Relaxed structures from a DFT study of SiCl3I adsorbed on Ru/Si-terminated CsCl-type RuSi(110)

They can include metastable forms and reference structures, such as a clean host or a free molecule. Learned potentials proposed many of the starting structures, and made any amorphous part.

A slab (Cl3IRu32Si33), relaxed in rev-vdW-DF2 with the first 32 atoms held:
69
Lattice="10.1525 0 0 -3.3842 9.5719 0 0 0 25" pbc="T T F"
Ru 0.846 1.196 6
Si 3.384 1.196 6
Ru 5.922 1.196 6
Si 8.46 1.196 6
Si 0 3.59 6
Ru 2.538 3.59 6
Si 5.076 3.59 6
Ru 7.614 3.59 6
Ru -0.846 5.982 6
Si 1.692 5.982 6
Ru 4.23 5.982 6
Si 6.768 5.982 6
Si -1.692 8.375 6
Ru 0.846 8.375 6
Si 3.384 8.375 6
Ru 5.922 8.375 6
Si 0 0 8.072
Ru 2.538 0 8.072
Si 5.076 0 8.072
Ru 7.614 0 8.072
Ru -0.846 2.393 8.072
Si 1.692 2.393 8.072
Ru 4.23 2.393 8.072
Si 6.768 2.393 8.072
Si -1.692 4.786 8.072
Ru 0.846 4.786 8.072
Si 3.384 4.786 8.072
Ru 5.922 4.786 8.072
Ru -2.538 7.179 8.072
Si 0 7.179 8.072
Ru 2.538 7.179 8.072
Si 5.076 7.179 8.072
Ru 0.842 1.203 10.098
Ru 5.92 1.199 10.083
Ru 2.504 3.612 10.119
Ru 7.622 3.589 10.1
Ru -0.809 5.955 10.124
Ru 4.232 5.977 10.092
Ru 0.838 8.377 10.091
Ru 5.925 8.374 10.084
Si 3.387 1.194 10.182
Si 8.459 1.194 10.179
Si -0.008 3.579 10.203
Si 5.081 3.589 10.18
Si 1.698 5.989 10.198
Si 6.765 5.984 10.184
Si -1.696 8.379 10.18
Si 3.386 8.379 10.168
Ru 2.528 0.005 12.131
Ru 4.23 2.397 12.118
Ru 9.294 2.378 12.146
Ru 5.927 4.782 12.134
Ru -2.531 7.176 12.119
Ru 2.549 7.202 12.119
Ru 4.225 9.564 12.115
Si 1.7 2.379 12.218
Ru 0.862 4.784 12.24
Si 3.421 4.797 12.224
Si 8.443 4.787 12.23
Si -0.001 7.222 12.216
Si 5.075 0.011 12.292
Si 6.744 2.375 12.265
Si 5.088 7.183 12.295
Si 6.758 9.543 12.27
I 0.971 5.2 14.992
Cl 9.02 2.167 15.361
Cl 2.133 1.78 15.901
Si 0.547 3.031 16.154
Cl 0.257 3.422 18.138

A slab (Cl3IRu32Si33), relaxed in rev-vdW-DF2 with the first 32 atoms held:
69
Lattice="10.1525 0 0 -3.3842 9.5719 0 0 0 25" pbc="T T F"
Ru 0.846 1.196 6
Si 3.384 1.196 6
Ru 5.922 1.196 6
Si 8.46 1.196 6
Si 0 3.59 6
Ru 2.538 3.59 6
Si 5.076 3.59 6
Ru 7.614 3.59 6
Ru -0.846 5.982 6
Si 1.692 5.982 6
Ru 4.23 5.982 6
Si 6.768 5.982 6
Si -1.692 8.375 6
Ru 0.846 8.375 6
Si 3.384 8.375 6
Ru 5.922 8.375 6
Si 0 0 8.072
Ru 2.538 0 8.072
Si 5.076 0 8.072
Ru 7.614 0 8.072
Ru -0.846 2.393 8.072
Si 1.692 2.393 8.072
Ru 4.23 2.393 8.072
Si 6.768 2.393 8.072
Si -1.692 4.786 8.072
Ru 0.846 4.786 8.072
Si 3.384 4.786 8.072
Ru 5.922 4.786 8.072
Ru -2.538 7.179 8.072
Si 0 7.179 8.072
Ru 2.538 7.179 8.072
Si 5.076 7.179 8.072
Ru 0.854 1.195 10.098
Ru 5.884 1.222 10.124
Ru 2.571 3.564 10.12
Ru 7.619 3.582 10.091
Ru -0.843 5.981 10.083
Ru 4.224 5.982 10.092
Ru 0.843 8.382 10.1
Ru 5.92 8.378 10.084
Si 3.377 1.185 10.203
Si 8.465 1.194 10.18
Si -0.004 3.591 10.182
Si 5.08 3.597 10.199
Si 1.69 5.986 10.18
Si 6.77 5.985 10.168
Si -1.694 8.373 10.179
Si 3.386 8.372 10.184
Ru 7.609 0.005 12.119
Ru -0.838 2.385 12.132
Ru 0.849 4.787 12.118
Ru 5.94 4.803 12.12
Ru 2.533 7.181 12.134
Ru 7.608 7.17 12.114
Ru -0.856 9.555 12.146
Si 1.676 2.395 12.218
Ru 4.222 2.406 12.241
Si 6.808 2.406 12.217
Si 3.382 4.824 12.225
Si 1.699 9.555 12.23
Si -1.682 4.788 12.291
Si -0.01 7.149 12.264
Si 5.075 7.191 12.295
Si 6.744 9.552 12.27
I 4.576 2.638 14.994
Cl -0.96 9.208 15.36
Cl 0.965 2.582 15.895
Si 2.675 1.508 16.152
Cl 3.135 1.368 18.137

A slab (Cl3IRu32Si33), relaxed in rev-vdW-DF2 with the first 32 atoms held:
69
Lattice="10.1525 0 0 -3.3842 9.5719 0 0 0 25" pbc="T T F"
Ru 0.846 1.196 6
Si 3.384 1.196 6
Ru 5.922 1.196 6
Si 8.46 1.196 6
Si 0 3.59 6
Ru 2.538 3.59 6
Si 5.076 3.59 6
Ru 7.614 3.59 6
Ru -0.846 5.982 6
Si 1.692 5.982 6
Ru 4.23 5.982 6
Si 6.768 5.982 6
Si -1.692 8.375 6
Ru 0.846 8.375 6
Si 3.384 8.375 6
Ru 5.922 8.375 6
Si 0 0 8.072
Ru 2.538 0 8.072
Si 5.076 0 8.072
Ru 7.614 0 8.072
Ru -0.846 2.393 8.072
Si 1.692 2.393 8.072
Ru 4.23 2.393 8.072
Si 6.768 2.393 8.072
Si -1.692 4.786 8.072
Ru 0.846 4.786 8.072
Si 3.384 4.786 8.072
Ru 5.922 4.786 8.072
Ru -2.538 7.179 8.072
Si 0 7.179 8.072
Ru 2.538 7.179 8.072
Si 5.076 7.179 8.072
Ru 0.813 1.219 10.123
Ru 5.921 1.203 10.091
Ru 2.537 3.585 10.092
Ru 7.655 3.562 10.126
Ru -0.852 5.981 10.092
Ru 4.232 5.981 10.083
Ru 0.843 8.378 10.084
Ru 5.926 8.378 10.093
Si 3.388 1.195 10.183
Si 8.455 1.188 10.202
Si 0.007 3.595 10.204
Si 5.072 3.591 10.181
Si 1.695 5.986 10.173
Si 6.764 5.986 10.181
Si -1.689 8.371 10.182
Si 3.381 8.372 10.172
Ru 4.229 2.397 12.133
Ru 0.86 4.814 12.123
Ru 5.926 4.782 12.118
Ru 2.539 7.179 12.117
Ru 7.61 7.18 12.132
Ru -0.846 9.57 12.12
Ru 4.206 9.55 12.122
Ru -0.832 2.385 12.244
Si 1.721 2.41 12.218
Si 6.742 2.38 12.223
Si -1.695 4.819 12.217
Si 6.761 9.544 12.218
Si 3.398 4.799 12.297
Si 0.006 7.194 12.287
Si 5.068 7.158 12.286
Si 1.678 9.561 12.288
I 9.171 2.688 15.009
Cl 2.133 0.763 15.716
Cl 6.033 8.645 15.883
Si 0.172 0.857 16.262
Cl 0.015 1.317 18.247

A slab (Cl3IRu32Si33), relaxed in rev-vdW-DF2 with the first 32 atoms held:
69
Lattice="10.1525 0 0 -3.3842 9.5719 0 0 0 25" pbc="T T F"
Ru 0.846 1.196 6
Si 3.384 1.196 6
Ru 5.922 1.196 6
Si 8.46 1.196 6
Si 0 3.59 6
Ru 2.538 3.59 6
Si 5.076 3.59 6
Ru 7.614 3.59 6
Ru -0.846 5.982 6
Si 1.692 5.982 6
Ru 4.23 5.982 6
Si 6.768 5.982 6
Si -1.692 8.375 6
Ru 0.846 8.375 6
Si 3.384 8.375 6
Ru 5.922 8.375 6
Si 0 0 8.072
Ru 2.538 0 8.072
Si 5.076 0 8.072
Ru 7.614 0 8.072
Ru -0.846 2.393 8.072
Si 1.692 2.393 8.072
Ru 4.23 2.393 8.072
Si 6.768 2.393 8.072
Si -1.692 4.786 8.072
Ru 0.846 4.786 8.072
Si 3.384 4.786 8.072
Ru 5.922 4.786 8.072
Ru -2.538 7.179 8.072
Si 0 7.179 8.072
Ru 2.538 7.179 8.072
Si 5.076 7.179 8.072
Ru 0.849 1.195 10.084
Ru 5.914 1.199 10.09
Ru 2.534 3.596 10.098
Ru 7.612 3.592 10.083
Ru -0.839 5.983 10.099
Ru 4.195 6.005 10.12
Ru 0.883 8.348 10.124
Ru 5.925 8.37 10.092
Si 3.38 1.2 10.18
Si 8.462 1.2 10.167
Si -0.001 3.587 10.178
Si 5.079 3.587 10.182
Si 1.684 5.972 10.203
Si 6.772 5.982 10.181
Si -1.695 8.376 10.184
Si 3.391 8.382 10.198
Ru 7.624 0.024 12.119
Ru 4.22 2.399 12.132
Ru 9.301 2.385 12.114
Ru 0.832 4.771 12.146
Ru 5.922 4.788 12.118
Ru -2.534 7.176 12.134
Ru -0.839 9.568 12.119
Si 5.075 0.043 12.216
Si 3.391 4.772 12.22
Si -0.017 7.179 12.23
Ru 2.555 7.176 12.241
Si 5.113 7.19 12.225
Si 0.011 0.004 12.295
Si 1.682 2.363 12.271
Si 6.768 2.404 12.292
Si 8.435 4.768 12.265
I 2.647 7.583 14.995
Cl 0.53 4.556 15.353
Cl 3.789 4.161 15.908
Si 2.206 5.416 16.153
Cl 1.911 5.811 18.136

A slab (Cl3IRu32Si33), relaxed in rev-vdW-DF2 with the first 32 atoms held:
69
Lattice="10.1525 0 0 -3.3842 9.5719 0 0 0 25" pbc="T T F"
Ru 0.846 1.196 6
Si 3.384 1.196 6
Ru 5.922 1.196 6
Si 8.46 1.196 6
Si 0 3.59 6
Ru 2.538 3.59 6
Si 5.076 3.59 6
Ru 7.614 3.59 6
Ru -0.846 5.982 6
Si 1.692 5.982 6
Ru 4.23 5.982 6
Si 6.768 5.982 6
Si -1.692 8.375 6
Ru 0.846 8.375 6
Si 3.384 8.375 6
Ru 5.922 8.375 6
Si 0 0 8.072
Ru 2.538 0 8.072
Si 5.076 0 8.072
Ru 7.614 0 8.072
Ru -0.846 2.393 8.072
Si 1.692 2.393 8.072
Ru 4.23 2.393 8.072
Si 6.768 2.393 8.072
Si -1.692 4.786 8.072
Ru 0.846 4.786 8.072
Si 3.384 4.786 8.072
Ru 5.922 4.786 8.072
Ru -2.538 7.179 8.072
Si 0 7.179 8.072
Ru 2.538 7.179 8.072
Si 5.076 7.179 8.072
Ru 0.844 1.199 10.084
Ru 5.92 1.203 10.099
Ru 2.546 3.588 10.098
Ru 7.577 3.615 10.124
Ru -0.842 5.975 10.091
Ru 4.262 5.957 10.119
Ru 0.849 8.374 10.084
Ru 5.916 8.375 10.092
Si 3.382 1.194 10.179
Si 8.462 1.194 10.184
Si 0.005 3.586 10.18
Si 5.069 3.579 10.203
Si 1.688 5.984 10.182
Si 6.772 5.99 10.198
Si -1.69 8.378 10.168
Si 3.382 8.379 10.18
Ru 7.61 0.002 12.134
Ru 4.22 2.375 12.145
Ru 9.301 2.398 12.119
Ru 0.854 4.778 12.132
Ru -2.52 7.196 12.119
Ru 2.541 7.18 12.118
Ru -0.853 9.563 12.115
Si 6.774 2.376 12.23
Si -1.652 4.799 12.217
Si 3.368 4.788 12.219
Ru 5.913 4.799 12.239
Si 5.074 7.217 12.225
Si -0.001 0.012 12.295
Si 1.668 2.373 12.271
Si 0.01 7.181 12.292
Si 1.682 9.542 12.265
I 6.265 5.03 14.993
Cl 4.117 2.028 15.367
Cl 2.656 4.971 15.903
Si 4.369 3.9 16.158
Cl 4.833 3.763 18.143
